Relaxed structures from a DFT study of these cases:
- methoxo(methyl)bis(methylcyclopentadienyl)hafnium adsorbed on a full inhibitor layer of 3-hexyne (bound by hexyne → C6H9* + ½ H2; 3.2 per nm²) on bare Ru(0001)
- the reaction Hf(MeCp)2Me(OMe) → C14H19HfO* + H* (by C-H scission; Hf(MeCp)2Me(OMe) = methoxo(methyl)bis(methylcyclopentadienyl)hafnium) at a full inhibitor layer of 3-hexyne (bound by hexyne → C6H9* + ½ H2; 3.2 per nm²) on bare Ru(0001)
- the reaction Hf(MeCp)2Me(OMe) → Hf(MeCp)2(OMe)* + Me* (Hf(MeCp)2Me(OMe) = methoxo(methyl)bis(methylcyclopentadienyl)hafnium) at a full inhibitor layer of 3-hexyne (bound by hexyne → C6H9* + ½ H2; 3.2 per nm²) on bare Ru(0001)
- methoxo(methyl)bis(methylcyclopentadienyl)hafnium adsorbed on a full inhibitor layer of 3-hexyne (bound by hexyne → C6H9* + ½ H2; 3.2 per nm²), less one molecule per cell, on bare Ru(0001)
- the reaction Hf(MeCp)2Me(OMe) → C14H19HfO* + H* (by C-H scission; Hf(MeCp)2Me(OMe) = methoxo(methyl)bis(methylcyclopentadienyl)hafnium) at a full inhibitor layer of 3-hexyne (bound by hexyne → C6H9* + ½ H2; 3.2 per nm²), less one molecule per cell, on bare Ru(0001)
- the reaction Hf(MeCp)2Me(OMe) → Hf(MeCp)2(OMe)* + Me* (Hf(MeCp)2Me(OMe) = methoxo(methyl)bis(methylcyclopentadienyl)hafnium) at a full inhibitor layer of 3-hexyne (bound by hexyne → C6H9* + ½ H2; 3.2 per nm²), less one molecule per cell, on bare Ru(0001)

They can include metastable forms and reference structures, such as a clean host or a free molecule. Learned potentials proposed many of the starting structures, and made any amorphous part.

A slab (C38H56HfORu100), relaxed in r2SCAN+rVV10 with the first 50 atoms held:
196
Lattice="13.485 0 0 -6.7425 11.6784 0 0 0 30" pbc="T T F"
Ru 0 1.557 6
Ru 2.697 1.557 6
Ru 5.394 1.557 6
Ru 8.091 1.557 6
Ru 10.788 1.557 6
Ru -1.349 3.893 6
Ru 1.348 3.893 6
Ru 4.045 3.893 6
Ru 6.742 3.893 6
Ru 9.439 3.893 6
Ru -2.697 6.229 6
Ru 0 6.229 6
Ru 2.697 6.229 6
Ru 5.394 6.229 6
Ru 8.091 6.229 6
Ru -4.046 8.564 6
Ru -1.349 8.564 6
Ru 1.348 8.564 6
Ru 4.045 8.564 6
Ru 6.742 8.564 6
Ru -5.394 10.9 6
Ru -2.697 10.9 6
Ru 0 10.9 6
Ru 2.697 10.9 6
Ru 5.394 10.9 6
Ru 1.348 0.779 8.126
Ru 4.045 0.779 8.126
Ru 6.742 0.779 8.126
Ru 9.439 0.779 8.126
Ru 12.136 0.779 8.126
Ru 0 3.114 8.126
Ru 2.697 3.114 8.126
Ru 5.394 3.114 8.126
Ru 8.091 3.114 8.126
Ru 10.788 3.114 8.126
Ru -1.349 5.45 8.126
Ru 1.348 5.45 8.126
Ru 4.045 5.45 8.126
Ru 6.742 5.45 8.126
Ru 9.439 5.45 8.126
Ru -2.697 7.786 8.126
Ru 0 7.786 8.126
Ru 2.697 7.786 8.126
Ru 5.394 7.786 8.126
Ru 8.091 7.786 8.126
Ru -4.046 10.121 8.126
Ru -1.349 10.121 8.126
Ru 1.348 10.121 8.126
Ru 4.045 10.121 8.126
Ru 6.742 10.121 8.126
Ru 10.787 1.555 10.231
Ru -1.355 3.891 10.241
Ru 1.344 3.896 10.237
Ru 4.044 3.88 10.223
Ru 6.748 3.899 10.236
Ru 9.437 3.905 10.233
Ru 2.71 6.208 10.242
Ru -4.046 8.56 10.218
Ru -1.332 8.575 10.247
Ru 1.354 8.563 10.231
Ru 4.035 8.558 10.239
Ru 6.736 8.567 10.247
Ru -2.707 10.891 10.238
Ru -0.004 10.918 10.24
Ru 5.391 10.894 10.241
Ru -0.011 1.55 10.252
Ru 2.688 1.56 10.253
Ru 5.394 1.561 10.26
Ru 8.099 1.564 10.254
Ru -2.692 6.238 10.259
Ru -0.001 6.242 10.255
Ru 5.383 6.221 10.253
Ru 8.1 6.24 10.267
Ru -5.383 10.89 10.256
Ru 2.695 10.917 10.255
Ru 1.353 0.749 12.294
Ru 4.058 0.825 12.347
Ru 6.808 0.774 12.296
Ru 8.06 3.142 12.289
Ru 10.74 3.192 12.344
Ru 1.325 5.45 12.274
Ru -1.312 5.468 12.296
Ru 6.752 5.451 12.29
Ru 2.683 7.717 12.344
Ru 5.425 7.765 12.294
Ru 6.718 10.138 12.288
Ru -1.34 10.176 12.281
Ru 12.143 0.729 12.385
Ru 9.434 0.827 12.376
Ru 0.014 3.139 12.386
Ru 2.623 3.07 12.369
Ru 5.47 3.065 12.359
Ru 4.06 5.448 12.378
Ru 9.447 5.501 12.373
Ru -2.6 7.762 12.367
Ru -0.01 7.79 12.365
Ru 8.009 7.756 12.368
Ru -4.045 10.142 12.371
Ru 4.071 10.095 12.389
Ru 1.298 10.177 12.361
C 12.148 2.254 13.815
C 4.034 3.763 13.798
C -4.03 8.472 13.77
C 2.628 9.277 13.782
C 10.84 1.717 13.883
C 4.058 2.348 13.907
C -4.027 7.055 13.901
C 1.372 8.621 13.862
C -0.345 2.978 14.544
C 4.079 5.013 14.512
C -4.036 9.716 14.499
C 3.718 9.791 14.538
H -1.497 4.781 14.803
H 1.959 5.231 14.81
H 4.845 7.96 14.799
H 7.326 9.837 14.817
H -3.08 9.989 14.945
H 0.455 2.382 14.981
H 5.042 5.235 14.977
H -0.896 9.757 15.023
H 3.536 10.751 15.007
H 3.516 0.673 15.116
H 6.301 3.226 15.132
H 9.339 0.831 15.159
C 10.207 1.495 15.248
C 4.094 1.595 15.23
H 7.95 3.83 15.16
H 9.7 5.329 15.151
H 0.143 7.484 15.221
C 0.762 8.386 15.238
C 2.898 5.508 15.304
C 9.524 6.404 15.271
C -5.23 10.108 15.332
H 5.129 1.271 15.394
C -0.757 4.183 15.352
H 2.922 6.593 15.388
C 4.585 8.874 15.354
H -5.255 11.186 15.512
H 9.79 2.461 15.555
H 0.093 4.828 15.582
H -1.92 7.009 15.62
H 8.538 6.493 15.742
H 5.511 9.364 15.653
C -0.062 9.578 15.711
H 0.543 10.488 15.73
C 7.146 3.428 15.797
H 11.779 0.153 15.93
H 1.575 8.2 15.95
H 7.484 2.471 16.218
C -2.874 7.008 16.153
C 11.182 0.985 16.31
H 2.577 2.746 16.265
H -1.218 3.892 16.307
H 2.883 5.084 16.318
H 4.076 8.563 16.276
H -5.232 9.601 16.308
C 3.593 2.38 16.435
H 6.511 7.134 16.426
H -3.103 8.043 16.416
H 11.876 1.767 16.615
H 4.237 3.235 16.646
H -0.465 9.397 16.711
O 6.782 4.341 16.783
H -2.752 6.432 17.073
H 10.643 0.649 17.198
H 3.581 1.743 17.322
H 9.768 4.065 17.313
C 6.471 7.142 17.505
H 4.378 6.52 17.914
H 8.557 7.66 18.084
H 8.316 2.026 18.293
C 9.359 3.997 18.311
C 5.351 6.804 18.289
C 7.556 7.382 18.378
Hf 7.063 4.951 18.6
C 8.586 2.928 18.825
H 4.39 4.182 19.055
H 5.417 2.762 19.207
H 9.97 5.926 19.24
C 9.45 4.984 19.315
C 5.33 3.819 19.484
C 5.716 6.878 19.663
C 7.079 7.237 19.709
C 8.212 3.235 20.155
C 8.728 4.521 20.445
H 6.824 1.664 20.624
H 5.227 3.859 20.572
H 4.005 6.004 20.619
H 7.66 7.378 20.609
C 4.798 6.721 20.829
C 7.538 2.321 21.119
H 4.326 7.677 21.07
H 8.62 5.039 21.387
H 8.282 1.69 21.614
H 5.333 6.384 21.718
H 7.007 2.874 21.893

A slab (C38H56HfORu100), relaxed in r2SCAN+rVV10 with the first 50 atoms held:
196
Lattice="13.485 0 0 -6.7425 11.6784 0 0 0 30" pbc="T T F"
Ru 0 1.557 6
Ru 2.697 1.557 6
Ru 5.394 1.557 6
Ru 8.091 1.557 6
Ru 10.788 1.557 6
Ru -1.349 3.893 6
Ru 1.348 3.893 6
Ru 4.045 3.893 6
Ru 6.742 3.893 6
Ru 9.439 3.893 6
Ru -2.697 6.229 6
Ru 0 6.229 6
Ru 2.697 6.229 6
Ru 5.394 6.229 6
Ru 8.091 6.229 6
Ru -4.046 8.564 6
Ru -1.349 8.564 6
Ru 1.348 8.564 6
Ru 4.045 8.564 6
Ru 6.742 8.564 6
Ru -5.394 10.9 6
Ru -2.697 10.9 6
Ru 0 10.9 6
Ru 2.697 10.9 6
Ru 5.394 10.9 6
Ru 1.348 0.779 8.126
Ru 4.045 0.779 8.126
Ru 6.742 0.779 8.126
Ru 9.439 0.779 8.126
Ru 12.136 0.779 8.126
Ru 0 3.114 8.126
Ru 2.697 3.114 8.126
Ru 5.394 3.114 8.126
Ru 8.091 3.114 8.126
Ru 10.788 3.114 8.126
Ru -1.349 5.45 8.126
Ru 1.348 5.45 8.126
Ru 4.045 5.45 8.126
Ru 6.742 5.45 8.126
Ru 9.439 5.45 8.126
Ru -2.697 7.786 8.126
Ru 0 7.786 8.126
Ru 2.697 7.786 8.126
Ru 5.394 7.786 8.126
Ru 8.091 7.786 8.126
Ru -4.046 10.121 8.126
Ru -1.349 10.121 8.126
Ru 1.348 10.121 8.126
Ru 4.045 10.121 8.126
Ru 6.742 10.121 8.126
Ru 10.793 1.548 10.219
Ru -0.007 1.551 10.24
Ru 2.694 1.553 10.241
Ru -1.354 3.887 10.231
Ru 1.33 3.904 10.216
Ru 4.046 3.875 10.205
Ru 9.439 3.897 10.248
Ru -2.689 6.236 10.249
Ru 2.712 6.213 10.238
Ru -4.047 8.564 10.214
Ru -1.325 8.58 10.242
Ru 1.355 8.561 10.23
Ru 4.033 8.559 10.237
Ru 6.739 8.568 10.249
Ru -2.703 10.894 10.239
Ru 0 10.921 10.245
Ru 5.394 10.892 10.238
Ru 5.383 1.578 10.271
Ru 8.096 1.569 10.256
Ru 6.715 3.887 10.268
Ru -0.003 6.245 10.254
Ru 5.386 6.212 10.255
Ru 8.094 6.233 10.261
Ru -5.382 10.887 10.254
Ru 2.697 10.911 10.252
Ru 1.356 0.746 12.283
Ru 6.82 0.735 12.289
Ru 9.447 0.797 12.347
Ru 2.635 3.078 12.304
Ru 8.068 3.153 12.347
Ru 1.324 5.448 12.265
Ru -1.308 5.475 12.288
Ru 6.718 5.493 12.3
Ru 2.681 7.711 12.344
Ru 5.426 7.77 12.288
Ru 6.723 10.134 12.287
Ru -1.341 10.174 12.278
Ru 12.164 0.723 12.375
Ru 4.046 0.842 12.353
Ru 0.025 3.14 12.382
Ru 10.781 3.154 12.366
Ru 4.039 5.448 12.372
Ru 9.458 5.556 12.362
Ru -2.599 7.767 12.352
Ru -0.011 7.797 12.36
Ru 8.01 7.751 12.364
Ru -4.041 10.149 12.377
Ru 4.074 10.091 12.386
Ru 1.299 10.175 12.368
Ru 5.546 3.06 12.656
H 9.573 4.015 13.359
C -1.258 2.241 13.822
C 3.971 3.79 13.776
C -4.05 8.455 13.768
C 2.621 9.28 13.774
C 10.935 1.671 13.854
C 3.836 2.355 13.912
C -3.961 7.041 13.913
C 1.371 8.611 13.864
H 7.879 3.112 14.261
C 6.75 2.995 14.475
C 3.85 5.017 14.497
C -4.069 9.695 14.502
C 3.722 9.772 14.529
C -0.3 2.999 14.559
H 1.696 5.096 14.593
H -1.29 4.925 14.726
H 6.677 1.941 14.78
H 4.727 7.883 14.799
H 7.283 9.851 14.762
H 4.814 0.048 14.984
H 9.405 0.723 15.036
H 0.518 2.439 15.012
H 4.762 5.333 14.993
H -0.931 9.679 15.016
H -3.127 9.956 14.978
H 3.565 10.73 15.006
H 10.011 5.373 15.147
H 2.555 1.28 15.186
C 10.241 1.422 15.172
C 2.572 5.353 15.209
C 0.777 8.383 15.249
C 3.533 1.765 15.277
C 9.65 6.395 15.279
H 0.189 7.46 15.254
C 4.546 8.82 15.345
C -5.281 10.058 15.321
H 9.77 2.369 15.445
C -0.779 4.186 15.362
H 2.515 6.417 15.435
O 6.471 3.828 15.549
H 5.511 9.245 15.621
H -5.286 11.119 15.582
H 8.643 6.299 15.689
C -0.085 9.554 15.7
H 0.484 10.488 15.687
C 4.536 0.737 15.786
H 6.565 6.79 15.78
H -1.941 7.305 15.76
H 11.817 0.138 15.936
H 0.045 4.695 15.862
H 3.424 2.572 16.006
H 1.599 8.244 15.962
H 5.446 1.217 16.147
H -1.5 3.884 16.135
H 2.464 4.79 16.149
C -2.909 7.134 16.238
C 11.172 0.948 16.286
H 4.032 8.56 16.28
H -5.331 9.478 16.256
H -3.311 8.105 16.531
H 4.11 0.161 16.613
H 11.822 1.757 16.622
H 8 1.529 16.651
H -0.475 9.388 16.709
H 9.54 3.755 16.85
C 6.382 6.605 16.83
H 4.184 6.258 16.907
H 10.599 0.595 17.146
H -2.738 6.542 17.142
C 5.132 6.315 17.416
C 8.066 2.191 17.502
Hf 6.572 4.215 17.502
C 8.875 3.357 17.602
H 8.413 6.732 17.744
H 3.795 3.792 17.813
H 4.582 2.216 17.926
C 7.357 6.545 17.855
H 6.106 0.356 18.222
C 4.665 3.264 18.217
C 7.345 2.041 18.703
C 5.313 6.12 18.81
C 8.656 3.921 18.875
C 6.511 0.869 19.094
C 6.687 6.258 19.072
H 4.573 3.296 19.308
H 9.126 4.813 19.257
H 3.368 5.427 19.401
C 7.687 3.139 19.537
H 7.126 0.151 19.643
H 5.681 1.158 19.739
C 4.231 5.944 19.82
H 7.151 6.16 20.043
H 3.891 6.921 20.175
H 7.29 3.317 20.527
H 4.576 5.38 20.688

A slab (C24H36Ru100), relaxed in r2SCAN+rVV10 with the first 50 atoms held:
160
Lattice="13.485 0 0 -6.7425 11.6784 0 0 0 25" pbc="T T F"
Ru 0 1.557 6
Ru 2.697 1.557 6
Ru 5.394 1.557 6
Ru 8.091 1.557 6
Ru 10.788 1.557 6
Ru -1.349 3.893 6
Ru 1.348 3.893 6
Ru 4.045 3.893 6
Ru 6.742 3.893 6
Ru 9.439 3.893 6
Ru -2.697 6.229 6
Ru 0 6.229 6
Ru 2.697 6.229 6
Ru 5.394 6.229 6
Ru 8.091 6.229 6
Ru -4.046 8.564 6
Ru -1.349 8.564 6
Ru 1.348 8.564 6
Ru 4.045 8.564 6
Ru 6.742 8.564 6
Ru -5.394 10.9 6
Ru -2.697 10.9 6
Ru 0 10.9 6
Ru 2.697 10.9 6
Ru 5.394 10.9 6
Ru 1.348 0.779 8.126
Ru 4.045 0.779 8.126
Ru 6.742 0.779 8.126
Ru 9.439 0.779 8.126
Ru 12.136 0.779 8.126
Ru 0 3.114 8.126
Ru 2.697 3.114 8.126
Ru 5.394 3.114 8.126
Ru 8.091 3.114 8.126
Ru 10.788 3.114 8.126
Ru -1.349 5.45 8.126
Ru 1.348 5.45 8.126
Ru 4.045 5.45 8.126
Ru 6.742 5.45 8.126
Ru 9.439 5.45 8.126
Ru -2.697 7.786 8.126
Ru 0 7.786 8.126
Ru 2.697 7.786 8.126
Ru 5.394 7.786 8.126
Ru 8.091 7.786 8.126
Ru -4.046 10.121 8.126
Ru -1.349 10.121 8.126
Ru 1.348 10.121 8.126
Ru 4.045 10.121 8.126
Ru 6.742 10.121 8.126
Ru 10.788 1.557 10.227
Ru -1.356 3.891 10.242
Ru 1.342 3.896 10.24
Ru 4.043 3.879 10.222
Ru 6.751 3.901 10.236
Ru 9.44 3.904 10.231
Ru 2.708 6.208 10.24
Ru -4.046 8.561 10.215
Ru 1.355 8.565 10.233
Ru 4.033 8.558 10.237
Ru 6.734 8.569 10.244
Ru -2.705 10.893 10.235
Ru -0.001 10.915 10.246
Ru 5.391 10.893 10.234
Ru -0.015 1.55 10.257
Ru 2.689 1.56 10.256
Ru 5.391 1.559 10.261
Ru 8.097 1.564 10.25
Ru -2.692 6.236 10.257
Ru -0.001 6.243 10.257
Ru 5.382 6.22 10.254
Ru 8.101 6.241 10.262
Ru -1.333 8.576 10.25
Ru -5.383 10.89 10.255
Ru 2.696 10.915 10.251
Ru 1.352 0.746 12.295
Ru 6.803 0.771 12.299
Ru 8.061 3.145 12.285
Ru 10.737 3.214 12.347
Ru 1.318 5.45 12.278
Ru -1.312 5.461 12.296
Ru 6.757 5.453 12.289
Ru 2.679 7.716 12.349
Ru 5.423 7.766 12.29
Ru 6.722 10.141 12.284
Ru -1.338 10.181 12.283
Ru 12.135 0.73 12.379
Ru 4.055 0.831 12.365
Ru 9.423 0.817 12.36
Ru 0.006 3.127 12.399
Ru 2.615 3.068 12.365
Ru 5.497 3.067 12.361
Ru 4.053 5.453 12.376
Ru 9.449 5.51 12.373
Ru -2.6 7.752 12.364
Ru -0.013 7.796 12.365
Ru 8.007 7.768 12.359
Ru -4.03 10.145 12.372
Ru 4.079 10.085 12.392
Ru 1.309 10.179 12.366
C -4.04 8.475 13.75
C 12.127 2.198 13.837
C 4.072 3.767 13.75
C 2.666 9.263 13.809
C 10.79 1.732 13.852
C 4.063 2.344 13.89
C -4.041 7.053 13.9
C 1.394 8.646 13.862
C 4.091 4.989 14.507
C -3.971 9.702 14.501
C 3.803 9.721 14.54
C -0.337 2.877 14.565
H 4.848 7.822 14.694
H 1.972 5.209 14.815
H 7.407 9.975 14.848
H 0.47 2.249 14.944
H -2.991 9.906 14.938
H 9.269 0.683 14.973
H 8.649 3.096 15.025
H -1.426 4.697 14.956
H 5.056 5.239 14.95
H 3.697 10.674 15.048
C 10.043 1.443 15.147
H 7.507 5.46 15.127
H -0.131 7.693 15.062
H 3.85 0.683 15.241
H 6.266 1.327 15.245
C 0.704 8.392 15.193
H -0.517 10.18 15.152
C 4.142 1.736 15.279
H 9.979 5.547 15.332
C 9.407 6.476 15.303
C 4.671 8.736 15.282
C -5.125 10.172 15.349
C -0.68 4.056 15.44
C 2.911 5.375 15.356
H 5.637 9.174 15.53
H -5.068 11.25 15.528
H 0.199 4.666 15.649
H 2.959 6.431 15.624
C 9.37 2.676 15.737
H 7.374 7.114 15.734
C 7.981 6.206 15.776
C 0.198 9.687 15.82
H 10.755 1.017 15.865
C 5.543 1.862 15.871
H 3.413 2.248 15.92
H 5.859 2.907 15.915
H 1.419 7.903 15.863
H 10.099 3.452 15.968
H -3.585 7.185 15.981
H 1.02 10.387 15.987
H 4.196 8.422 16.223
H 2.872 4.79 16.286
H -5.142 9.666 16.325
H -1.091 3.726 16.403
H 8.834 2.414 16.652
H 7.978 5.826 16.8
H -0.292 9.488 16.776
H 5.577 1.442 16.879

A slab (C38H56HfORu100), relaxed in r2SCAN+rVV10 with the first 50 atoms held:
196
Lattice="13.485 0 0 -6.7425 11.6784 0 0 0 30" pbc="T T F"
Ru 0 1.557 6
Ru 2.697 1.557 6
Ru 5.394 1.557 6
Ru 8.091 1.557 6
Ru 10.788 1.557 6
Ru -1.349 3.893 6
Ru 1.348 3.893 6
Ru 4.045 3.893 6
Ru 6.742 3.893 6
Ru 9.439 3.893 6
Ru -2.697 6.229 6
Ru 0 6.229 6
Ru 2.697 6.229 6
Ru 5.394 6.229 6
Ru 8.091 6.229 6
Ru -4.046 8.564 6
Ru -1.349 8.564 6
Ru 1.348 8.564 6
Ru 4.045 8.564 6
Ru 6.742 8.564 6
Ru -5.394 10.9 6
Ru -2.697 10.9 6
Ru 0 10.9 6
Ru 2.697 10.9 6
Ru 5.394 10.9 6
Ru 1.348 0.779 8.126
Ru 4.045 0.779 8.126
Ru 6.742 0.779 8.126
Ru 9.439 0.779 8.126
Ru 12.136 0.779 8.126
Ru 0 3.114 8.126
Ru 2.697 3.114 8.126
Ru 5.394 3.114 8.126
Ru 8.091 3.114 8.126
Ru 10.788 3.114 8.126
Ru -1.349 5.45 8.126
Ru 1.348 5.45 8.126
Ru 4.045 5.45 8.126
Ru 6.742 5.45 8.126
Ru 9.439 5.45 8.126
Ru -2.697 7.786 8.126
Ru 0 7.786 8.126
Ru 2.697 7.786 8.126
Ru 5.394 7.786 8.126
Ru 8.091 7.786 8.126
Ru -4.046 10.121 8.126
Ru -1.349 10.121 8.126
Ru 1.348 10.121 8.126
Ru 4.045 10.121 8.126
Ru 6.742 10.121 8.126
Ru 8.099 1.561 10.245
Ru 10.782 1.562 10.208
Ru -1.352 3.889 10.241
Ru 1.346 3.89 10.239
Ru 4.042 3.879 10.226
Ru 6.75 3.899 10.239
Ru 9.428 3.912 10.21
Ru -2.689 6.227 10.244
Ru 2.711 6.208 10.24
Ru -4.046 8.567 10.218
Ru 1.358 8.564 10.231
Ru 4.039 8.557 10.242
Ru 6.734 8.558 10.242
Ru -5.373 10.881 10.248
Ru -2.708 10.892 10.244
Ru -0.002 10.912 10.248
Ru -0.027 1.553 10.261
Ru 2.697 1.558 10.267
Ru 5.394 1.558 10.264
Ru 0.002 6.242 10.251
Ru 5.383 6.221 10.254
Ru 8.106 6.25 10.269
Ru -1.329 8.578 10.251
Ru 2.699 10.917 10.256
Ru 5.377 10.915 10.257
Ru 1.364 0.748 12.304
Ru 6.813 0.77 12.3
Ru 8.077 3.147 12.278
Ru 10.735 3.198 12.321
Ru 1.327 5.448 12.271
Ru -1.308 5.473 12.29
Ru 6.761 5.451 12.287
Ru 2.691 7.711 12.349
Ru 5.429 7.751 12.292
Ru 6.721 10.115 12.283
Ru -1.331 10.185 12.283
Ru 4.072 0.834 12.368
Ru 9.44 0.817 12.352
Ru 2.629 3.071 12.369
Ru 5.5 3.068 12.364
Ru 0.01 3.167 12.397
Ru 4.055 5.455 12.384
Ru 9.444 5.502 12.362
Ru -2.571 7.741 12.35
Ru 0.002 7.792 12.363
Ru 8.044 7.762 12.36
Ru -4.015 10.133 12.401
Ru 4.056 10.065 12.404
Ru 1.313 10.18 12.367
Ru 12.183 0.698 12.498
C 12.015 2.407 13.792
C 4.096 3.768 13.758
C -3.873 8.447 13.765
C 2.656 9.265 13.813
C 10.776 1.703 13.855
C 4.059 2.346 13.897
C 9.41 7.041 13.909
C 1.392 8.627 13.861
C 6.662 11.571 14.046
H 6.856 10.456 14.182
H 0.917 0.377 14.279
C -0.43 3.063 14.531
C 4.099 4.988 14.519
C -3.767 9.642 14.552
C 3.797 9.709 14.553
H 4.725 7.761 14.71
H 8.52 3.021 14.841
H -1.429 4.959 14.821
H -2.739 9.926 14.78
H 12.777 0.113 14.916
H 1.982 5.108 14.851
H 0.335 2.422 14.971
H 5.062 5.253 14.96
H 9.308 0.668 15.05
C 10.019 1.497 15.15
H 7.522 5.32 15.057
H -0.09 7.656 15.107
H -0.586 10.108 15.122
H 3.706 10.663 15.07
H 3.799 0.689 15.246
C 0.72 8.387 15.206
H 6.223 1.31 15.291
C 4.104 1.738 15.289
C 9.344 6.459 15.311
C 4.66 8.704 15.274
C -0.763 4.275 15.365
C 2.914 5.34 15.377
H 9.973 5.568 15.363
H 5.679 9.073 15.413
C 9.28 2.755 15.585
H 0.131 4.835 15.643
H 2.906 6.405 15.616
H 7.256 6.961 15.649
H 7.832 9.388 15.579
H 9.971 3.593 15.668
C 7.92 6.095 15.722
C -4.688 9.875 15.726
C 0.181 9.69 15.782
H 0.977 10.434 15.845
C 5.495 1.845 15.911
H 3.369 2.261 15.916
H 1.46 7.95 15.889
H -4.862 10.935 15.925
H 10.734 1.176 15.969
H 5.819 2.887 15.971
H -3.72 7.187 16.015
H -1.281 3.98 16.289
H 2.917 4.779 16.324
H 4.259 8.454 16.269
H 8.786 2.617 16.549
H -4.246 9.451 16.637
H -0.091 1.569 16.68
H 7.891 5.718 16.749
H -0.244 9.543 16.779
H 5.503 1.413 16.917
H 6.016 10.643 16.959
H 8.1 0.594 17.119
H 2.779 10.029 17.499
C -0.255 1.053 17.615
C 6.132 11.359 17.759
H 9.581 4.559 17.947
C 8.575 0.298 18.042
H -2.173 4.85 18.191
C 2.581 10.784 18.246
H 0.097 3.679 18.307
Hf 10.921 1.013 18.55
O 10.683 2.914 18.49
H 7.627 2.839 18.563
C 10.448 4.285 18.557
C -0.167 1.639 18.892
C 6.004 11.096 19.136
C 0.215 3.05 19.189
C 8.52 1.016 19.255
C 7.787 2.293 19.493
H 1.262 3.104 19.499
H 10.253 4.589 19.592
H 5.765 10.142 19.576
C 2.991 10.764 19.593
C 12.956 0.639 19.843
H 6.805 2.094 19.931
H -0.392 3.47 19.993
H 3.562 9.986 20.073
C 9.288 0.289 20.212
H 8.331 2.944 20.181
H 12.963 0.76 20.917
H 9.41 0.553 21.253
